Relaxed point defects in CuInHgTe3 (C2221)

Each is one defect in a periodic cell, named by the atoms that it adds and removes. Nearby atoms may have rearranged, and its site needn't be the most stable one. Unless it was free, the lattice is the bulk crystal's, which may come from another functional.

Cu in place of one Te atom (Cu9Hg8In8Te23, charge -1), relaxed in r2SCAN:
48
Lattice="3.1617 9.5824 6.3287 3.1617 -9.5824 6.3287 12.6469 0 0" pbc="T T T"
Te 11.29 0.019 0.019
Cu 12.672 -1.508 1.632
Cu 6.314 -1.438 1.594
In 9.511 1.597 1.574
In 3.202 1.657 1.633
Te 4.85 -3.074 3.006
Te 11.121 -3.076 2.991
Te 14.134 -0.013 3.198
Te 7.73 0.051 3.176
Te 11.206 3.149 3.282
Te 4.629 3.146 3.555
Cu 12.412 1.289 4.51
Hg 6.468 -4.772 4.642
Hg 12.678 -4.76 4.646
In 9.507 -1.571 4.736
Cu 6.281 1.532 4.735
In 3.273 -1.587 4.824
Hg 9.488 4.887 4.852
Hg 15.15 4.764 5.191
Cu 13.967 2.598 5.981
Te 4.694 -6.506 6.145
Te 7.794 3.064 6.228
Te 8.099 -9.504 6.345
Te 10.949 -6.472 6.262
Te 14.119 -3.064 6.442
Te 5.042 -0.05 6.373
Te 11.285 0.004 6.377
Te 4.581 6.508 6.441
Te 7.863 -3.086 6.472
Te 10.994 6.563 6.536
Hg 13.077 4.65 7.264
In 15.528 1.516 7.594
Hg 15.942 -4.731 7.875
Cu 6.459 -1.497 7.945
In 9.55 1.66 7.946
Cu 12.673 -1.522 7.964
Hg 6.205 4.725 7.976
Hg 9.4 -4.921 8.088
Te 11.148 -3.06 9.399
Te 4.908 -2.98 9.409
Te 11.41 3.177 9.414
Te 7.796 0.052 9.514
Te 17.344 2.929 9.519
Te 14.021 -0.023 9.57
Cu 6.295 1.541 11.032
In 9.489 -1.565 11.141
In 15.785 -1.544 11.088
Cu 12.643 1.596 11.061

Cu in place of one Te atom (Cu9Hg8In8Te23, charge -3), relaxed in r2SCAN:
48
Lattice="3.1617 9.5824 6.3287 3.1617 -9.5824 6.3287 12.6469 0 0" pbc="T T T"
Te 4.913 -0.004 0.033
Cu 12.733 -1.608 1.469
In 9.453 1.571 1.467
Cu 6.329 -1.531 1.58
In 3.25 1.657 1.615
Te 14.113 -0.071 3.025
Te 4.843 -3.066 3.06
Te 11.158 -2.928 3.062
Te 7.741 0.031 3.132
Te 11.037 3.171 3.137
Te 4.725 3.177 3.45
Cu 12.648 1.574 4.292
Hg 12.692 -4.697 4.644
Hg 14.399 3.625 4.576
Cu 6.297 1.532 4.693
Hg 6.447 -4.746 4.757
In 3.244 -1.484 4.777
In 9.647 -1.348 4.811
Hg 9.498 4.971 4.88
Te 4.658 -6.466 6.247
Te 10.928 -6.452 6.18
Te 7.8 3.082 6.218
Te 4.466 6.356 6.212
Te 14.123 -2.955 6.439
Te 5.011 0.008 6.373
Te 11.552 0.35 6.425
Te 7.909 -2.956 6.472
Cu 13.458 2.17 6.487
Te 11.079 6.46 6.637
Hg 13.464 4.514 7.511
In 15.59 1.692 7.72
Hg 15.895 -4.613 7.928
Hg 6.182 4.879 7.867
Hg 9.465 -4.835 8.03
Cu 6.365 -1.515 7.967
Cu 12.75 -1.374 7.994
In 9.565 1.735 7.99
Te 11.185 -2.958 9.377
Te 5 -3.117 9.54
Te 7.788 0.059 9.483
Te 4.826 3.037 9.575
Te 11.314 3.185 9.596
Te 14.134 -0.007 9.684
In 15.814 -1.669 11.137
Cu 12.587 1.531 11.116
Cu 6.366 1.554 11.065
In 9.427 -1.591 11.159
Te 17.622 0 12.639

Cu in place of one Te atom (Cu9Hg8In8Te23, charge -2, atomic moments summing to 0.7 μB), relaxed in r2SCAN:
48
Lattice="3.1617 9.5824 6.3287 3.1617 -9.5824 6.3287 12.6469 0 0" pbc="T T T"
Te 4.964 -0.042 0.027
Cu 12.741 -1.586 1.442
In 9.442 1.605 1.461
Cu 6.406 -1.548 1.589
In 3.271 1.616 1.588
Te 11.215 -2.982 3.014
Te 14.103 -0.056 3.03
Te 4.862 -3.045 3.054
Te 7.749 0.046 3.143
Te 11.046 3.181 3.129
Te 4.714 3.145 3.435
Cu 12.62 1.572 4.308
Hg 14.396 3.632 4.598
Hg 12.71 -4.713 4.708
In 9.627 -1.413 4.74
Cu 6.302 1.536 4.708
Hg 6.445 -4.706 4.766
In 3.236 -1.479 4.768
Hg 9.509 4.964 4.869
Te 4.696 -6.475 6.23
Te 10.895 -6.43 6.189
Te 7.801 3.1 6.214
Te 4.476 6.364 6.205
Te 14.451 -9.554 6.31
Te 14.149 -2.964 6.447
Te 4.925 0.095 6.381
Te 11.505 0.29 6.381
Te 7.889 -2.909 6.469
Cu 13.43 2.168 6.49
Te 11.147 6.42 6.616
Hg 13.318 4.432 7.668
In 15.559 1.795 7.835
Hg 15.928 -4.638 7.919
Cu 6.301 -1.454 7.939
Hg 6.195 4.908 7.861
Cu 12.751 -1.383 7.968
In 9.537 1.714 7.963
Hg 9.428 -4.808 8.053
Te 11.197 -2.968 9.369
Te 5.029 -3.125 9.523
Te 7.781 0.052 9.48
Te 4.854 3.069 9.594
Te 11.277 3.136 9.621
Te 14.139 -0.023 9.658
In 15.862 -1.663 11.116
In 9.442 -1.594 11.146
Cu 12.624 1.51 11.106
Cu 6.381 1.556 11.07

Cu in place of one In atom (Cu9Hg8In7Te24, charge -2), relaxed in r2SCAN:
48
Lattice="3.1617 9.5824 6.3287 3.1617 -9.5824 6.3287 12.6469 0 0" pbc="T T T"
Cu 6.32 -1.491 1.57
Cu 12.646 -1.503 1.573
In 3.159 1.565 1.585
In 9.49 1.566 1.576
Te 11.17 -3.073 3.038
Te 4.823 -3.041 3.029
Te 7.716 0.004 3.17
Te 14.048 -0.012 3.174
Te 11.185 3.044 3.303
Te 4.836 3.056 3.303
Hg 12.787 -4.834 4.645
Hg 6.314 -4.751 4.733
In 9.496 -1.577 4.741
In 3.235 -1.5 4.824
Cu 6.286 1.466 4.784
Cu 12.696 1.528 4.787
Hg 3.023 4.747 4.831
Hg 9.484 4.827 4.771
Te 4.614 -6.542 6.191
Te 10.977 -6.522 6.189
Te 7.78 3.058 6.214
Te 11.259 -0.001 6.334
Te 14.258 2.879 6.331
Te 14.111 -3.043 6.43
Te 4.825 0.127 6.439
Te 4.638 6.507 6.445
Te 7.786 -3.033 6.466
Te 10.989 6.543 6.452
Hg 12.734 4.682 7.775
Hg 9.485 -4.834 7.909
Hg 15.805 -4.788 7.908
Cu 6.264 -1.448 7.88
Cu 12.703 -1.45 7.947
Cu 15.798 1.502 7.893
In 9.487 1.578 7.914
Hg 6.231 4.684 8.045
Te 4.856 -3.043 9.385
Te 11.185 -3.038 9.359
Te 14.154 0.129 9.368
Te 7.711 0.002 9.488
Te 17.35 2.872 9.474
Te 11.185 3.068 9.613
In 15.734 -1.498 10.988
Cu 6.257 1.527 11.027
Cu 12.701 1.481 11.025
In 9.475 -1.577 11.077
Te 11.258 0.015 12.631
Te 17.562 -0.011 12.639

Cu in place of one In atom (Cu9Hg8In7Te24, charge -1, atomic moments summing to 0.8 μB), relaxed in r2SCAN:
48
Lattice="3.1617 9.5824 6.3287 3.1617 -9.5824 6.3287 12.6469 0 0" pbc="T T T"
Cu 6.322 -1.499 1.574
Cu 12.646 -1.507 1.571
In 3.168 1.571 1.568
In 9.479 1.57 1.593
Te 11.169 -3.069 3.037
Te 4.822 -3.048 3.027
Te 7.685 0.001 3.195
Te 14.051 -0.009 3.158
Te 11.188 3.045 3.312
Te 4.835 3.057 3.306
Hg 12.775 -4.82 4.651
Hg 6.316 -4.749 4.731
In 9.495 -1.571 4.747
In 3.223 -1.506 4.808
Cu 6.266 1.482 4.811
Cu 12.71 1.525 4.784
Hg 3.029 4.758 4.832
Hg 9.484 4.83 4.765
Te 4.617 -6.539 6.179
Te 10.974 -6.525 6.182
Te 7.775 3.066 6.224
Te 11.264 0.003 6.33
Te 14.263 2.879 6.326
Te 14.113 -3.053 6.43
Te 4.638 6.51 6.445
Te 7.781 -3.035 6.465
Te 4.809 0.109 6.458
Te 10.99 6.533 6.457
Hg 12.745 4.689 7.78
Hg 9.485 -4.83 7.909
Hg 15.806 -4.798 7.908
Cu 6.265 -1.457 7.88
Cu 12.704 -1.457 7.938
Cu 15.808 1.532 7.903
In 9.487 1.58 7.911
Hg 6.22 4.694 8.041
Te 4.855 -3.054 9.385
Te 11.19 -3.038 9.353
Te 14.163 0.111 9.353
Te 7.708 0.002 9.484
Te 17.352 2.877 9.489
Te 11.19 3.068 9.604
In 15.746 -1.506 11.003
Cu 6.26 1.523 11.028
Cu 12.707 1.484 11.005
In 9.474 -1.573 11.069
Te 11.28 0.004 12.616
Te 17.559 -0.006 12.65

Hg in place of one Te atom (Cu8Hg9In8Te23, charge +2), relaxed in r2SCAN:
48
Lattice="3.1617 9.5824 6.3287 3.1617 -9.5824 6.3287 12.6469 0 0" pbc="T T T"
Te 11.257 0.024 0.021
Cu 6.338 -1.491 1.583
Cu 12.657 -1.46 1.6
In 3.181 1.587 1.553
In 9.487 1.587 1.596
Te 4.87 -3.057 3.01
Te 11.217 -3.057 3.028
Te 7.723 0.004 3.155
Te 14.097 0.016 3.176
Te 4.832 3.041 3.332
Te 11.186 3.12 3.292
Cu 12.453 1.345 4.57
Hg 3.29 4.963 4.632
Hg 6.34 -4.739 4.734
In 3.171 -1.627 4.74
In 9.499 -1.559 4.728
Cu 6.327 1.474 4.741
Hg 12.623 -4.79 4.784
Hg 9.43 4.828 4.75
Hg 14.028 2.967 6.109
Te 4.658 -6.536 6.157
Te 10.923 -6.54 6.224
Te 7.782 3.046 6.195
Te 4.933 -0.024 6.296
Te 8.095 9.563 6.329
Te 7.791 -3.022 6.446
Te 11.279 -0.009 6.364
Te 10.954 6.551 6.411
Te 14.112 -3.064 6.453
Te 4.633 6.533 6.513
Hg 15.821 -4.84 7.835
Hg 9.458 -4.796 7.902
Cu 6.322 -1.485 7.915
Cu 12.663 -1.522 7.93
In 9.467 1.572 7.899
Hg 6.337 4.732 7.939
In 15.885 1.492 7.967
Hg 12.501 4.897 8.035
Te 4.816 -3.049 9.342
Te 11.161 -3.049 9.365
Te 7.727 -0.004 9.494
Te 14.02 -0.004 9.485
Te 4.842 3.047 9.642
Te 11.202 3.02 9.604
In 9.481 -1.581 11.083
In 15.838 -1.527 11.079
Cu 6.325 1.468 11.076
Cu 12.648 1.467 11.08

Hg in place of one Te atom (Cu8Hg9In8Te23, charge -2), loosely relaxed in r2SCAN:
48
Lattice="3.1617 9.5824 6.3287 3.1617 -9.5824 6.3287 12.6469 0 0" pbc="T T T"
Te 4.953 0.045 0.052
Cu 12.522 -1.679 1.527
Cu 6.391 -1.531 1.553
In 9.441 1.575 1.564
In 3.155 1.558 1.676
Te 14.03 -0.244 3.039
Te 4.875 -3.044 3.083
Te 11.019 -3.025 3.134
Te 7.685 0.033 3.191
Te 11.092 3.071 3.305
Te 4.702 3.142 3.437
Cu 12.309 1.099 4.374
Hg 6.492 -4.808 4.675
Hg 12.686 -4.676 4.682
Cu 6.258 1.545 4.736
In 3.225 -1.544 4.842
In 9.45 -1.497 4.845
Hg 2.699 5.097 4.92
Hg 9.513 4.958 4.984
Hg 14.358 2.454 5.149
Te 4.709 -6.513 6.226
Te 10.944 -6.481 6.203
Te 7.796 3.053 6.245
Te 14.387 9.56 6.339
Te 11.256 0.025 6.426
Te 4.884 0.124 6.397
Te 4.672 6.477 6.439
Te 7.782 -3.044 6.525
Te 14.118 -3.037 6.503
Te 11.162 6.407 6.677
Hg 13.806 4.444 7.35
In 15.386 1.839 7.8
Hg 15.825 -4.848 7.931
Cu 6.352 -1.378 7.878
Hg 9.437 -4.895 8.001
Cu 12.636 -1.517 8.001
In 9.542 1.688 8.012
Hg 6.309 4.71 8.059
Te 4.726 -2.846 9.275
Te 11.16 -3.091 9.437
Te 11.387 3.222 9.431
Te 7.76 0.046 9.528
Te 13.955 0.009 9.602
Te 17.432 2.99 9.667
In 15.655 -1.561 11.141
In 9.514 -1.533 11.131
Cu 6.34 1.521 11.134
Cu 12.546 1.613 11.07

Hg in place of one Te atom (Cu8Hg9In8Te23, charge -4), loosely relaxed in r2SCAN:
48
Lattice="3.1617 9.5824 6.3287 3.1617 -9.5824 6.3287 12.6469 0 0" pbc="T T T"
Cu 12.841 -1.41 1.393
In 9.425 1.585 1.404
Cu 6.403 -1.521 1.527
In 3.276 1.639 1.616
Te 4.87 -3.016 3.043
Te 7.736 0.03 3.118
Te 14.149 0.017 3.127
Te 11.04 3.017 3.189
Te 11.442 -2.634 3.293
Te 4.904 3.14 3.291
Cu 12.272 1.129 4.432
Hg 6.251 -4.923 4.697
Hg 12.864 -4.692 4.692
Cu 6.314 1.517 4.695
In 9.319 -1.636 4.79
In 3.262 -1.505 4.809
Hg 9.548 4.89 4.923
Hg 2.784 4.192 5.359
Te 10.973 -6.473 5.984
Hg 12.985 2.798 6.15
Te 7.776 3.067 6.214
Te 8.172 -9.525 6.342
Te 4.581 -6.573 6.295
Te 5 0.042 6.34
Te 4.651 6.527 6.257
Te 11.1 -0.131 6.37
Te 7.681 -3.154 6.486
Te 14.229 -3.009 6.527
Te 11.122 6.439 6.634
In 15.502 2 7.489
Hg 9.54 -4.878 7.841
In 9.466 1.596 7.936
Hg 6.238 4.891 7.915
Cu 6.248 -1.517 7.954
Cu 12.681 -1.489 7.981
Hg 13.701 4.722 8.01
Hg 15.936 -4.735 8.089
Te 11.207 -3.09 9.38
Te 7.727 -0.013 9.501
Te 14.099 0.041 9.479
Te 11.167 3.136 9.504
Te 4.965 -3.078 9.558
Te 4.89 3.058 9.556
Cu 12.557 1.521 10.922
In 15.686 -1.636 11.035
Cu 6.309 1.525 11.038
In 9.576 -1.513 11.09
Te 17.54 -0.025 12.575

Hg in place of one Te atom (Cu8Hg9In8Te23, charge +1, atomic moments summing to 0.6 μB), relaxed in r2SCAN:
48
Lattice="3.1617 9.5824 6.3287 3.1617 -9.5824 6.3287 12.6469 0 0" pbc="T T T"
Te 4.935 -0.016 0.014
Te 11.279 -0.013 0.03
Cu 6.338 -1.491 1.593
Cu 12.677 -1.496 1.623
In 3.184 1.581 1.58
In 9.482 1.567 1.558
Te 4.861 -3.061 3.019
Te 11.211 -3.084 3.034
Te 7.739 -0.001 3.159
Te 14.101 0.006 3.199
Te 11.158 3.101 3.258
Te 4.824 3.029 3.369
Cu 12.444 1.358 4.562
Hg 3.201 4.94 4.645
Hg 6.351 -4.735 4.738
In 9.52 -1.566 4.735
Hg 12.696 -4.803 4.756
In 3.217 -1.591 4.785
Cu 6.335 1.451 4.754
Hg 9.436 4.817 4.755
Hg 13.934 3.116 6.008
Te 4.671 -6.549 6.165
Te 10.932 -6.53 6.209
Te 7.78 3.046 6.209
Te 4.953 -0.01 6.349
Te 11.299 -0.005 6.371
Te 10.942 6.566 6.408
Te 7.818 -3.031 6.457
Te 14.117 -3.045 6.457
Te 4.635 6.509 6.498
Hg 15.825 -4.838 7.83
In 15.719 1.653 7.8
Hg 9.457 -4.836 7.929
Cu 6.349 -1.486 7.92
In 9.481 1.575 7.9
Cu 12.677 -1.513 7.965
Hg 6.301 4.712 7.992
Hg 12.506 4.879 7.981
Te 4.816 -3.028 9.319
Te 11.156 -3.061 9.364
Te 7.747 -0.008 9.502
Te 14.052 0.004 9.503
Te 4.835 2.987 9.639
Te 11.216 3.02 9.607
In 9.49 -1.59 11.093
In 15.83 -1.522 11.062
Cu 6.336 1.457 11.083
Cu 12.656 1.463 11.085

Hg in place of one Te atom (Cu8Hg9In8Te23, charge -1, atomic moments summing to 0.6 μB), relaxed in r2SCAN:
48
Lattice="3.1617 9.5824 6.3287 3.1617 -9.5824 6.3287 12.6469 0 0" pbc="T T T"
Te 4.945 -0.058 0.06
In 9.412 1.58 1.526
Cu 6.427 -1.596 1.562
Cu 12.559 -1.548 1.569
In 3.176 1.551 1.612
Te 4.835 -3.043 3.059
Te 11.068 -3.011 3.06
Te 14.044 -0.102 3.117
Te 7.693 0.012 3.164
Te 4.867 3.075 3.298
Te 11.02 3.09 3.281
Cu 12.327 1.232 4.427
Hg 3.233 5.062 4.516
Hg 6.378 -4.732 4.734
Hg 12.711 -4.646 4.661
In 3.201 -1.551 4.821
In 9.491 -1.491 4.795
Cu 6.318 1.501 4.757
Hg 9.512 4.999 4.972
Hg 14.097 2.967 5.241
Te 10.949 -6.486 6.13
Te 4.68 -6.522 6.236
Te 7.797 3.065 6.217
Te 14.387 -9.573 6.329
Te 4.867 0.112 6.359
Te 11.28 0.05 6.422
Te 7.779 -2.986 6.49
Te 14.12 -3.032 6.502
Te 4.61 6.493 6.494
Te 11.203 6.344 6.698
In 15.474 1.834 7.817
Hg 15.781 -4.883 7.924
Hg 9.51 -4.805 7.861
Cu 6.279 -1.405 7.88
Cu 12.654 -1.496 7.995
In 9.474 1.631 7.983
Hg 13.555 4.03 7.969
Hg 6.309 4.693 8.022
Te 4.729 -2.93 9.293
Te 11.16 -3.065 9.42
Te 7.701 0.011 9.519
Te 14.008 -0.007 9.592
Te 11.193 3.098 9.613
Te 17.461 3.009 9.669
In 9.467 -1.56 11.11
Cu 6.339 1.523 11.123
Cu 12.559 1.505 11.114
In 15.692 -1.593 11.18

Hg in place of one In atom (Cu8Hg9In7Te24, charge -1), relaxed in r2SCAN:
48
Lattice="3.1617 9.5824 6.3287 3.1617 -9.5824 6.3287 12.6469 0 0" pbc="T T T"
Te 4.901 0.006 0.012
Cu 6.32 -1.481 1.577
Cu 12.645 -1.505 1.57
In 3.154 1.569 1.612
In 9.491 1.566 1.551
Te 11.173 -3.065 3.034
Te 4.85 -3.047 3.028
Te 7.739 0.002 3.145
Te 14.043 -0.023 3.168
Te 4.845 3.055 3.309
Te 11.156 3.058 3.27
Hg 6.32 -4.758 4.735
Hg 12.715 -4.771 4.715
In 9.495 -1.574 4.737
Cu 6.328 1.475 4.734
Cu 12.634 1.505 4.715
In 3.199 -1.555 4.771
Hg 3.095 4.812 4.766
Hg 9.481 4.822 4.765
Te 4.643 -6.528 6.22
Te 10.966 -6.528 6.181
Te 7.788 3.043 6.202
Te 14.099 3.037 6.17
Te 4.951 -0.007 6.309
Te 11.254 0.003 6.322
Te 7.811 -3.057 6.45
Te 14.117 -3.029 6.457
Te 4.638 6.512 6.452
Te 10.96 6.539 6.462
Hg 9.484 -4.847 7.907
Hg 15.804 -4.795 7.908
Cu 6.324 -1.49 7.886
Cu 12.641 -1.488 7.929
Hg 15.804 1.548 7.902
In 9.488 1.569 7.912
Hg 12.669 4.734 7.856
Hg 6.298 4.732 7.965
Te 11.161 -3.061 9.367
Te 4.851 -3.032 9.358
Te 7.72 -0.006 9.49
Te 14.016 -0.006 9.505
Te 4.864 3.032 9.64
Te 11.179 3.049 9.625
In 15.772 -1.554 11.042
In 9.478 -1.578 11.08
Cu 6.338 1.502 11.085
Cu 12.642 1.476 11.085
Te 17.572 -0.014 12.638

In in place of one Te atom (Cu8Hg8In9Te23, charge +1), relaxed in r2SCAN:
48
Lattice="3.1617 9.5824 6.3287 3.1617 -9.5824 6.3287 12.6469 0 0" pbc="T T T"
Te 4.942 -0.014 0.019
Te 11.291 -0.021 0.041
In 9.471 1.56 1.531
Cu 6.33 -1.484 1.612
Cu 12.684 -1.514 1.642
In 3.204 1.596 1.59
Te 4.844 -3.067 3.022
Te 11.177 -3.094 3.014
Te 7.734 0.012 3.169
Te 14.124 0.006 3.214
Te 11.126 3.134 3.216
Te 4.799 3.051 3.406
Cu 12.415 1.378 4.491
Hg 12.705 -4.779 4.717
In 9.528 -1.559 4.732
Hg 2.999 4.881 4.706
Hg 6.359 -4.706 4.756
In 3.247 -1.589 4.828
Cu 6.322 1.467 4.758
Hg 9.445 4.843 4.78
In 13.961 3.004 6.009
Te 4.682 -6.547 6.169
Te 10.94 -6.52 6.193
Te 7.783 3.055 6.215
Te 4.986 -0.015 6.376
Te 11.322 0.037 6.365
Te 10.943 6.579 6.44
Te 14.11 -3.05 6.458
Te 7.867 -3.046 6.471
Te 4.605 6.497 6.469
Hg 15.863 -4.806 7.834
In 15.671 1.608 7.784
Hg 12.58 4.778 7.825
Cu 6.423 -1.468 7.901
In 9.494 1.609 7.919
Hg 9.485 -4.875 7.961
Cu 12.665 -1.51 7.96
Hg 6.258 4.713 7.986
Te 4.842 -2.967 9.289
Te 11.151 -3.06 9.37
Te 7.758 0.017 9.513
Te 14.054 -0.031 9.535
Te 11.237 3.044 9.616
Te 17.453 2.964 9.623
In 9.483 -1.591 11.098
In 15.831 -1.539 11.073
Cu 6.325 1.476 11.087
Cu 12.651 1.47 11.085

In in place of one Te atom (Cu8Hg8In9Te23, charge +3), relaxed in r2SCAN:
48
Lattice="3.1617 9.5824 6.3287 3.1617 -9.5824 6.3287 12.6469 0 0" pbc="T T T"
Te 11.277 0.02 0.034
Cu 6.336 -1.482 1.596
Cu 12.664 -1.486 1.62
In 3.215 1.61 1.554
In 9.476 1.589 1.575
Te 4.862 -3.057 3.001
Te 11.193 -3.073 3.021
Te 7.721 0.018 3.154
Te 14.129 0.015 3.177
Te 11.185 3.126 3.288
Te 4.845 3.062 3.351
Cu 12.426 1.301 4.53
Hg 6.331 -4.719 4.734
In 9.496 -1.549 4.718
Cu 6.314 1.472 4.748
Hg 3.22 4.907 4.709
Hg 12.627 -4.789 4.767
In 3.184 -1.634 4.764
Hg 9.431 4.852 4.773
In 13.899 2.998 5.961
Te 4.678 -6.528 6.163
Te 10.912 -6.535 6.211
Te 7.777 3.052 6.193
Te 4.955 -0.04 6.316
Te 8.103 9.559 6.331
Te 7.795 -3.013 6.444
Te 11.283 -0.003 6.383
Te 10.962 6.56 6.437
Te 14.104 -3.063 6.459
Te 4.633 6.525 6.511
Hg 15.837 -4.824 7.826
Hg 9.466 -4.78 7.893
Cu 6.34 -1.497 7.942
Cu 12.673 -1.513 7.95
In 15.867 1.528 7.93
In 9.462 1.598 7.91
Hg 12.562 4.814 7.94
Hg 6.323 4.714 7.959
Te 4.822 -3.056 9.361
Te 11.161 -3.045 9.367
Te 7.736 -0.002 9.497
Te 14.033 0.002 9.491
Te 11.207 3.036 9.612
Te 4.841 3.017 9.655
In 9.481 -1.582 11.086
In 15.841 -1.519 11.091
Cu 6.357 1.459 11.095
Cu 12.639 1.464 11.069

In in place of one Te atom (Cu8Hg8In9Te23, charge -1), relaxed in r2SCAN:
48
Lattice="3.1617 9.5824 6.3287 3.1617 -9.5824 6.3287 12.6469 0 0" pbc="T T T"
Cu 12.589 -1.582 1.489
In 9.454 1.599 1.548
Cu 6.307 -1.475 1.568
In 3.141 1.602 1.59
Te 4.823 -3.039 3.038
Te 14.061 -0.129 3.046
Te 11.124 -2.949 3.118
Te 7.707 0.033 3.159
Te 4.817 3.073 3.324
Te 11.097 3.11 3.291
Cu 12.48 1.29 4.424
Hg 2.9 4.865 4.553
Hg 6.383 -4.748 4.705
Hg 12.663 -4.706 4.693
Cu 6.314 1.518 4.737
In 3.207 -1.54 4.803
In 9.491 -1.467 4.81
Hg 9.491 4.954 4.912
In 14.1 2.81 5.727
Te 4.635 -6.479 6.21
Te 10.933 -6.494 6.177
Te 7.78 3.082 6.223
Te 8.043 -9.566 6.336
Te 14.395 -9.562 6.315
Te 4.946 0.05 6.356
Te 11.297 0.123 6.386
Te 4.539 6.435 6.364
Te 7.804 -3.015 6.479
Te 14.082 -2.997 6.469
Te 11.036 6.505 6.629
Hg 13.291 4.572 7.64
In 15.57 1.651 7.824
Hg 9.485 -4.817 7.921
Hg 15.766 -4.79 7.897
Cu 6.366 -1.43 7.896
Cu 12.627 -1.449 7.966
In 9.513 1.702 7.988
Hg 6.241 4.768 7.957
Te 4.73 -2.877 9.281
Te 11.156 -3.043 9.395
Te 7.735 0.052 9.5
Te 13.993 0.01 9.59
Te 17.422 3.02 9.611
Te 11.273 3.186 9.566
In 9.441 -1.573 11.098
Cu 6.317 1.546 11.08
Cu 12.552 1.559 11.089
In 15.694 -1.557 11.154

In in place of one Te atom (Cu8Hg8In9Te23, charge -3), loosely relaxed in r2SCAN:
48
Lattice="3.1617 9.5824 6.3287 3.1617 -9.5824 6.3287 12.6469 0 0" pbc="T T T"
Cu 12.692 -1.571 1.495
In 9.463 1.614 1.503
Cu 6.303 -1.448 1.606
In 3.191 1.62 1.655
Te 4.866 -3.046 3.074
Te 11.168 -2.976 3.057
Te 14.078 -0.103 3.087
Te 7.769 0.013 3.154
Te 11.109 3.044 3.267
Te 4.899 3.097 3.291
Cu 12.416 1.22 4.491
Hg 12.731 -4.704 4.641
Cu 6.355 1.517 4.697
Hg 6.271 -4.86 4.793
In 9.441 -1.615 4.794
In 3.226 -1.525 4.801
Hg 9.538 4.891 4.872
Hg 2.875 4.592 5.064
In 13.798 2.731 5.902
Te 10.983 -6.499 6.071
Te 7.803 3.064 6.214
Te 4.568 -6.534 6.327
Te 4.997 0.041 6.32
Te 11.192 -0.038 6.345
Te 4.674 6.508 6.327
Te 14.396 9.554 6.322
Te 8.099 -9.515 6.369
Te 7.748 -3.107 6.501
Te 14.137 -3.019 6.462
Te 10.985 6.571 6.569
In 15.7 1.812 7.726
Hg 13.051 4.579 7.682
Hg 9.534 -4.874 7.879
Cu 6.331 -1.458 7.919
Hg 6.286 4.818 7.921
Hg 15.837 -4.7 8.041
Cu 12.671 -1.471 7.957
In 9.5 1.617 7.95
Te 11.203 -3.069 9.372
Te 4.883 -2.961 9.432
Te 7.744 0.015 9.514
Te 14.071 0.048 9.501
Te 4.912 3.04 9.63
Te 11.147 3.111 9.622
Cu 12.585 1.512 11.031
In 15.721 -1.566 11.072
In 9.554 -1.535 11.09
Cu 6.341 1.495 11.118

In in place of one Te atom (Cu8Hg8In9Te23, charge +2, atomic moments summing to 0.6 μB), relaxed in r2SCAN:
48
Lattice="3.1617 9.5824 6.3287 3.1617 -9.5824 6.3287 12.6469 0 0" pbc="T T T"
Te 4.946 -0.02 0.013
Te 11.286 -0.007 0.04
In 9.47 1.571 1.549
Cu 6.337 -1.489 1.606
Cu 12.679 -1.504 1.636
In 3.207 1.6 1.569
Te 4.85 -3.064 3.011
Te 11.184 -3.085 3.018
Te 7.728 0.014 3.164
Te 14.124 0.015 3.2
Te 11.149 3.128 3.243
Te 4.823 3.049 3.377
Cu 12.422 1.353 4.515
Hg 12.67 -4.786 4.737
Hg 6.347 -4.703 4.748
In 9.514 -1.552 4.728
Hg 3.124 4.891 4.706
In 3.214 -1.611 4.796
Cu 6.32 1.469 4.761
Hg 9.443 4.844 4.774
In 13.938 3.015 5.985
Te 4.681 -6.54 6.157
Te 10.924 -6.527 6.199
Te 7.781 3.058 6.206
Te 4.965 -0.028 6.353
Te 11.31 0.018 6.376
Te 10.96 6.57 6.434
Te 14.104 -3.057 6.459
Te 7.832 -3.028 6.465
Te 4.621 6.512 6.49
Hg 15.846 -4.824 7.818
In 15.751 1.597 7.833
Hg 9.48 -4.831 7.934
Cu 6.371 -1.492 7.932
In 9.478 1.603 7.912
Hg 12.567 4.796 7.89
Cu 12.672 -1.512 7.96
Hg 6.286 4.711 7.978
Te 4.825 -3.028 9.33
Te 11.157 -3.053 9.371
Te 7.744 0.005 9.504
Te 14.048 -0.007 9.507
Te 4.82 2.986 9.635
Te 11.218 3.041 9.617
In 9.485 -1.582 11.091
In 15.838 -1.522 11.075
Cu 6.333 1.464 11.09
Cu 12.646 1.467 11.074

In in place of one Te atom (Cu8Hg8In9Te23, charge -2, atomic moments summing to 0.6 μB), relaxed in r2SCAN:
48
Lattice="3.1617 9.5824 6.3287 3.1617 -9.5824 6.3287 12.6469 0 0" pbc="T T T"
Cu 12.639 -1.543 1.502
In 9.455 1.611 1.518
Cu 6.31 -1.45 1.577
In 3.177 1.627 1.619
Te 4.837 -3.027 3.042
Te 11.139 -2.951 3.072
Te 14.067 -0.086 3.071
Te 7.735 0.036 3.151
Te 4.854 3.107 3.297
Te 11.086 3.096 3.27
Cu 12.438 1.289 4.461
Hg 6.315 -4.777 4.743
Hg 12.678 -4.692 4.664
Cu 6.313 1.524 4.702
In 3.206 -1.526 4.796
In 9.471 -1.521 4.794
Hg 2.817 4.768 4.757
Hg 9.503 4.939 4.894
In 13.976 2.784 5.811
Te 10.949 -6.502 6.112
Te 7.776 3.076 6.208
Te 8.06 -9.54 6.345
Te 4.607 -6.496 6.265
Te 4.976 0.041 6.329
Te 4.579 6.482 6.348
Te 11.24 0.064 6.366
Te 7.791 -3.051 6.478
Te 14.099 -3 6.462
Te 11.013 6.543 6.598
Hg 13.16 4.556 7.669
In 15.652 1.72 7.779
Hg 9.513 -4.842 7.894
Cu 6.368 -1.439 7.893
Hg 6.25 4.798 7.934
Hg 15.797 -4.745 7.96
Cu 12.64 -1.447 7.954
In 9.492 1.674 7.967
Te 4.787 -2.888 9.324
Te 11.173 -3.041 9.379
Te 7.731 0.042 9.504
Te 14.026 0.042 9.537
Te 4.839 3.035 9.627
Te 11.185 3.161 9.598
Cu 12.546 1.537 11.046
In 9.481 -1.553 11.093
In 15.697 -1.553 11.108
Cu 6.332 1.529 11.107
Te 17.551 0.004 12.639
